Relaxed crystal structures

BaBi2Ta2O9 (Cmc21), relaxed in r2SCAN:
{"group": "Cmc2_1", "cell": {"a": 25.307, "b": 5.603, "c": 5.634}, "sites": [["Ba", "4a", 0, 0.2493, 0], ["Bi", "8b", 0.201, 0.2618, 0.1149], ["Ta", "8b", 0.0855, 0.251, 0.5053], ["O", "4a", 0, 0.244, 0.494], ["O", "8b", 0.0772, 0.5, 0.7451], ["O", "8b", 0.0805, 0.0013, 0.2446], ["O", "8b", 0.1594, 0.2698, 0.4825], ["O", "8b", 0.2497, 0.0081, 0.3086]]}

BaBi2Nb2O9 (Cmc21), relaxed in r2SCAN:
{"group": "Cmc2_1", "cell": {"a": 25.072, "b": 5.642, "c": 5.685}, "sites": [["Ba", "4a", 0, 0.2491, 0], ["Bi", "8b", 0.2008, 0.2632, 0.1096], ["Nb", "8b", 0.0857, 0.2508, 0.513], ["O", "4a", 0, 0.2428, 0.4852], ["O", "8b", 0.0774, 0.4984, 0.7369], ["O", "8b", 0.0812, 0.0017, 0.2348], ["O", "8b", 0.1596, 0.2717, 0.4714], ["O", "8b", 0.2497, 0.0095, 0.2984]]}
